Relaxed structures: Cmcm ZrTe5(010) on Pm-3m ZrRu(111)

2 cells of ZrTe5(010) on 6 of ZrRu(111), with [100] along [1-21]; the film is strained by +0.9% and −0.8% in the plane and +0.1% along its normal. The learned potential PET-MAD placed the film on the substrate, for up to three pairs of terminations. DFT then relaxed up to 6 Å on each side of the interface, with the rest of the substrate held and the rest of the film rigid, and the same atoms of each slab alone.

The interface (42 Ru, 40 Te and 50 Zr atoms), relaxed in r2SCAN+rVV10:
132
Lattice="0 7.9709 0 -13.8059 0 0 0 0 40.32" pbc="T T F"
Zr -9.203 2.656 7.372
Zr -4.601 2.656 7.372
Zr 0.001 2.656 7.372
Zr -11.504 6.641 7.372
Zr -6.902 6.641 7.372
Zr -2.3 6.641 7.372
Ru -11.507 1.324 8.318
Ru -6.905 1.324 8.318
Ru -2.303 1.324 8.318
Ru -9.206 5.309 8.318
Ru -4.604 5.309 8.318
Ru -0.002 5.309 8.318
Zr -11.506 3.983 9.065
Zr -6.904 3.983 9.065
Zr -2.302 3.983 9.065
Zr -9.205 7.969 9.065
Zr -4.603 7.969 9.065
Zr -0.001 7.969 9.065
Ru -9.206 2.654 10.039
Ru -4.604 2.654 10.039
Ru -0.002 2.654 10.039
Ru -11.507 6.64 10.039
Ru -6.905 6.64 10.039
Ru -2.303 6.64 10.039
Zr -11.506 1.328 10.994
Zr -6.904 1.328 10.994
Zr -2.302 1.328 10.994
Zr -9.205 5.313 10.994
Zr -4.603 5.313 10.994
Zr -0.001 5.313 10.994
Ru -11.506 3.984 11.939
Ru -6.904 3.984 11.939
Ru -2.302 3.984 11.939
Ru -9.205 7.969 11.939
Ru -4.603 7.969 11.939
Ru -0.001 7.969 11.939
Zr -9.204 2.657 12.891
Zr -4.602 2.657 12.891
Zr 0 2.657 12.891
Zr -11.505 6.642 12.891
Zr -6.903 6.642 12.891
Zr -2.301 6.642 12.891
Ru -11.505 1.328 13.831
Ru -6.903 1.328 13.831
Ru -2.301 1.328 13.831
Ru -9.204 5.314 13.831
Ru -4.602 5.314 13.831
Ru 0 5.314 13.831
Zr -2.307 4.002 14.745
Zr -13.782 0.001 14.759
Zr -4.637 0.001 14.769
Zr -11.483 3.974 14.776
Zr -6.922 3.977 14.771
Zr -9.204 7.954 14.801
Ru -13.789 2.65 15.689
Ru -9.207 2.656 15.729
Ru -4.622 2.653 15.699
Ru -11.494 6.622 15.739
Ru -6.922 6.63 15.724
Ru -2.305 6.646 15.677
Zr -2.325 1.331 16.553
Zr -13.764 5.32 16.619
Zr -4.653 5.328 16.631
Zr -11.461 1.298 16.691
Zr -6.944 1.296 16.689
Zr -9.208 5.302 16.71
Ru -2.312 3.983 17.44
Ru -4.608 0.001 17.512
Ru -6.901 3.979 17.49
Ru -13.802 7.959 17.484
Ru -11.516 3.984 17.587
Ru -9.226 7.931 17.578
Zr -0.045 2.612 18.49
Zr -2.298 6.639 18.474
Zr -4.623 2.633 18.569
Zr -9.177 2.596 18.78
Zr -11.442 6.644 18.767
Zr -6.952 6.696 18.812
Ru -2.3 1.399 19.224
Ru -0.088 5.373 19.229
Ru -11.687 1.312 19.295
Ru -6.847 1.485 19.302
Ru -4.556 5.32 19.256
Ru -8.985 5.155 19.353
Te -2.296 3.92 20.208
Te -6.723 4.022 20.246
Te -11.982 3.868 20.322
Te -0.19 7.929 20.323
Te -4.126 7.859 20.469
Te -9.704 1.746 21.658
Te -7.2 7.927 21.816
Te -9.834 5.695 21.888
Zr -2.491 5.95 22.211
Zr -2.169 1.622 22.296
Te -12.079 7.739 22.911
Te -6.56 3.613 23.082
Te -13.376 2.26 23.41
Te -5.231 6.258 23.468
Te -13.777 5.548 23.716
Te -4.529 1.16 24.021
Zr -9.273 3.808 23.993
Zr -9.349 7.79 23.956
Te -2.641 3.826 24.15
Te -2.086 7.689 24.483
Te -10.686 1.808 25.662
Te -7.929 1.807 25.671
Te -10.686 5.794 25.662
Te -7.929 5.792 25.671
Te -3.783 1.805 27.753
Te -1.026 1.808 27.753
Te -3.783 5.791 27.753
Te -1.026 5.793 27.753
Te -9.347 3.806 29.124
Te -9.347 7.791 29.124
Zr -2.407 3.799 29.455
Zr -2.407 7.784 29.455
Te -11.861 1.818 29.799
Te -6.75 1.814 29.783
Te -11.861 5.803 29.799
Te -6.75 5.8 29.783
Te -13.633 3.807 30.974
Te -4.985 3.809 30.968
Te -13.633 7.793 30.974
Te -4.985 7.794 30.968
Zr -9.306 1.815 31.347
Zr -9.306 5.8 31.347
Te -2.442 1.804 31.68
Te -2.442 5.789 31.68
Te -10.683 3.809 33.051
Te -7.927 3.806 33.053
Te -10.683 7.794 33.051
Te -7.927 7.792 33.053

The strained slab of Cmcm ZrTe5(010) alone (40 Te and 8 Zr atoms), relaxed in r2SCAN+rVV10:
48
Lattice="0 7.9709 0 -13.8059 0 0 0 0 25.92" pbc="T T F"
Te -4.298 3.787 6.601
Te -1.554 3.786 6.619
Te -4.298 7.772 6.602
Te -1.554 7.771 6.62
Te -9.831 1.79 7.983
Te -9.831 5.775 7.982
Zr -2.938 1.794 8.314
Zr -2.938 5.779 8.314
Te -12.409 3.784 8.696
Te -7.289 3.785 8.662
Te -12.409 7.769 8.696
Te -7.291 7.77 8.661
Te -5.512 1.792 9.836
Te -5.511 5.779 9.838
Te -0.388 1.793 9.87
Te -0.388 5.778 9.871
Zr -9.837 3.781 10.216
Zr -9.837 7.767 10.216
Te -2.925 3.786 10.54
Te -2.924 7.771 10.539
Te -11.21 1.788 11.911
Te -8.452 1.787 11.919
Te -11.21 5.774 11.911
Te -8.452 5.772 11.919
Te -4.306 1.785 14.001
Te -1.549 1.788 14.001
Te -4.306 5.77 14.001
Te -1.549 5.773 14.001
Te -9.87 3.786 15.372
Te -9.87 7.771 15.372
Zr -2.93 3.779 15.703
Zr -2.93 7.764 15.703
Te -12.384 1.798 16.048
Te -7.273 1.794 16.031
Te -12.384 5.783 16.048
Te -7.273 5.779 16.031
Te -5.508 3.789 17.216
Te -0.35 3.787 17.222
Te -5.508 7.774 17.216
Te -0.35 7.772 17.222
Zr -9.829 1.795 17.596
Zr -9.829 5.78 17.596
Te -2.966 1.783 17.928
Te -2.966 5.769 17.928
Te -11.206 3.788 19.299
Te -8.45 3.786 19.301
Te -11.206 7.774 19.299
Te -8.45 7.772 19.301

The interface (42 Ru, 40 Te and 50 Zr atoms), relaxed in r2SCAN+rVV10:
132
Lattice="0 7.9709 0 -13.8059 0 0 0 0 40.32" pbc="T T F"
Ru -11.507 1.32 7.203
Ru -6.905 1.32 7.203
Ru -2.303 1.32 7.203
Ru -9.206 5.306 7.203
Ru -4.604 5.306 7.203
Ru -0.002 5.306 7.203
Zr -11.504 3.979 7.767
Zr -6.902 3.979 7.767
Zr -2.3 3.979 7.767
Zr -9.203 7.964 7.767
Zr -4.601 7.964 7.767
Zr 0.001 7.964 7.767
Ru -9.205 2.655 8.788
Ru -4.603 2.655 8.788
Ru -0.001 2.655 8.788
Ru -11.506 6.64 8.788
Ru -6.904 6.64 8.788
Ru -2.302 6.64 8.788
Zr -11.504 1.326 9.664
Zr -6.902 1.326 9.664
Zr -2.3 1.326 9.664
Zr -9.203 5.312 9.664
Zr -4.601 5.312 9.664
Zr 0.001 5.312 9.664
Ru -11.506 3.983 10.601
Ru -6.904 3.983 10.601
Ru -2.302 3.983 10.601
Ru -9.205 7.969 10.601
Ru -4.603 7.969 10.601
Ru -0.001 7.969 10.601
Zr -9.203 2.657 11.534
Zr -4.601 2.657 11.534
Zr 0.001 2.657 11.534
Zr -11.504 6.642 11.534
Zr -6.902 6.642 11.534
Zr -2.3 6.642 11.534
Ru -11.505 1.328 12.496
Ru -6.903 1.328 12.496
Ru -2.301 1.328 12.496
Ru -9.204 5.314 12.496
Ru -4.602 5.314 12.496
Ru 0 5.314 12.496
Zr -9.204 0 13.436
Zr -4.602 0 13.436
Zr 0 0 13.436
Zr -11.505 3.985 13.436
Zr -6.903 3.985 13.436
Zr -2.301 3.985 13.436
Ru -0.007 2.658 14.343
Ru -6.896 6.641 14.345
Ru -4.606 2.646 14.351
Ru -9.207 2.676 14.381
Ru -2.298 6.632 14.351
Ru -11.502 6.662 14.379
Zr -6.938 1.34 15.288
Zr -2.306 1.316 15.267
Zr -13.772 5.328 15.287
Zr -4.598 5.302 15.268
Zr -11.488 1.332 15.361
Zr -9.221 5.315 15.364
Ru -0.022 -0.001 16.22
Ru -6.883 3.981 16.224
Ru -2.351 3.971 16.225
Ru -4.553 7.954 16.227
Ru -9.173 0.032 16.26
Ru -11.538 4.019 16.261
Zr -0.054 2.656 17.148
Zr -4.643 2.639 17.163
Zr -6.853 6.638 17.151
Zr -2.261 6.628 17.165
Zr -9.23 2.664 17.334
Zr -11.482 6.654 17.326
Ru -11.78 1.31 18.02
Ru -6.762 1.345 17.992
Ru -2.314 1.308 18.001
Ru -8.935 5.287 18.027
Ru -4.591 5.288 18.002
Ru -0.14 5.335 17.987
Zr -2.469 3.896 19.084
Zr -4.439 7.878 19.084
Zr -13.725 0.124 19.215
Zr -6.978 4.097 19.21
Zr -8.446 0.031 19.52
Zr -12.26 4.024 19.511
Te -10.201 2.13 20.035
Te -10.524 6.134 20.019
Te -0.792 5.618 20.65
Te -2.23 1.312 20.721
Te -6.127 1.605 20.666
Te -4.681 5.297 20.727
Te -12.389 0.184 22.188
Te -8.333 4.03 22.208
Te -12.119 3.838 22.443
Te -8.593 7.68 22.446
Zr -3.747 3.089 22.577
Zr -3.126 7.071 22.571
Te -1.199 3.019 23.948
Te -0.645 7.705 23.946
Te -6.224 3.764 23.956
Te -5.661 6.981 23.975
Zr -10.337 0.789 24.266
Zr -10.299 4.785 24.266
Te -3.793 1.058 24.617
Te -3.077 5.042 24.623
Te -11.702 2.818 25.93
Te -8.945 2.817 25.938
Te -11.702 6.804 25.93
Te -8.945 6.803 25.938
Te -4.799 2.815 28.02
Te -2.042 2.818 28.02
Te -4.799 6.801 28.02
Te -2.042 6.803 28.02
Te -10.363 0.831 29.391
Te -10.363 4.816 29.391
Zr -3.423 0.824 29.722
Zr -3.423 4.809 29.722
Te -12.877 2.828 30.067
Te -7.766 2.824 30.05
Te -12.877 6.814 30.067
Te -7.766 6.81 30.05
Te -6.001 0.833 31.235
Te -0.843 0.832 31.241
Te -6.001 4.819 31.235
Te -0.843 4.817 31.241
Zr -10.322 2.825 31.615
Zr -10.322 6.81 31.615
Te -3.459 2.814 31.947
Te -3.459 6.799 31.947
Te -11.699 0.833 33.319
Te -8.943 0.831 33.32
Te -11.699 4.819 33.319
Te -8.943 4.816 33.32
